Relaxed surfaces of Mn4IrOsPd4 (Amm2)

Miller indices refer to the conventional cell with roughly a = 3.9 Å, b = 3.9 Å, c = 19.1 Å. A slab's termination, or an adsorbate's site, needn't be the most stable one. Unless it was free, the lattice is the bulk crystal's, which may come from another functional.

A (001) slab (2 Ir, 8 Mn, 2 Os and 8 Pd atoms, net moment 2.2 μB), relaxed in r2SCAN with the first 8 atoms held:
20
Lattice="3.8933 0 0 0 3.9006 0 0 0 31.1769" pbc="T T F"
Os 0 1.95 12.606
Mn 1.947 0 12.738
Pd 0 0 14.572
Pd 1.947 1.95 14.575
Pd 1.947 0 16.602
Pd 0 1.95 16.603
Mn 0 0 18.432
Ir 1.947 1.95 18.601
Pd 0 0 7.247
Pd 1.947 1.95 7.249
Mn 1.947 0 9.028
Ir 0 1.95 9.226
Mn 0 0 10.914
Mn 1.947 1.95 10.918
Mn 1.947 0 20.322
Mn 0 1.95 20.321
Os 1.947 1.95 22.012
Mn 0 0 22.155
Pd 1.947 0 23.948
Pd 0 1.95 23.948

A (115) slab (5 Ir, 20 Mn, 5 Os and 20 Pd atoms, net moment 5.1 μB), relaxed in r2SCAN with the first 10 atoms held:
50
Lattice="5.5112 0 0 -1.3649 11.6638 0 0 0 23.4799" pbc="T T F"
Os 4.12 4.909 11.637
Mn 4.115 0.388 11.743
Mn -0.015 2.725 11.746
Mn 2.74 2.722 11.744
Mn 1.365 5.015 11.715
Pd -0.01 7.309 11.687
Pd 2.745 7.312 11.688
Ir 1.36 0.524 11.843
Pd 1.37 9.762 11.774
Pd 4.126 9.761 11.774
Mn -0.033 6.036 7.184
Mn 2.765 6.033 7.174
Pd -0.003 1.405 7.327
Pd 2.724 1.403 7.321
Mn 4.118 3.613 7.32
Mn 1.369 8.351 7.261
Pd -0.019 10.569 7.254
Pd 2.762 10.581 7.257
Os 4.125 8.165 7.41
Ir 1.366 3.802 7.481
Os 1.367 6.551 9.296
Mn 1.363 2.007 9.533
Mn -0.019 4.377 9.516
Mn 2.747 4.382 9.517
Mn 4.126 6.637 9.488
Pd 2.73 8.948 9.5
Pd 0.008 8.95 9.513
Pd 1.373 11.402 9.544
Ir 4.115 2.173 9.626
Pd 4.124 11.405 9.557
Os 1.365 3.279 13.857
Mn 4.116 3.416 13.912
Pd -0.006 5.683 13.899
Pd 2.738 5.681 13.915
Mn -0.011 1.088 13.962
Mn 2.731 1.084 13.958
Pd 1.385 8.136 13.975
Pd 4.105 8.135 13.965
Mn -0.013 10.435 13.986
Ir 2.752 10.578 14.173
Os 4.11 1.64 15.955
Mn 1.363 1.796 16.145
Pd -0.029 4 16.135
Pd 2.755 4.008 16.138
Ir -0.011 8.939 16.12
Pd 1.351 6.481 16.202
Pd 4.132 6.486 16.197
Mn 2.746 8.72 16.199
Mn 1.354 11.086 16.318
Mn 4.14 11.089 16.323
